Relaxed crystal structures

WFe2 (I4/mmm), relaxed in r2SCAN:
{"group": "I4/mmm", "cell": {"a": 2.984, "c": 8.674}, "sites": [["Fe", "4e", 0, 0, 0.3268], ["W", "2a", 0, 0, 0]]}
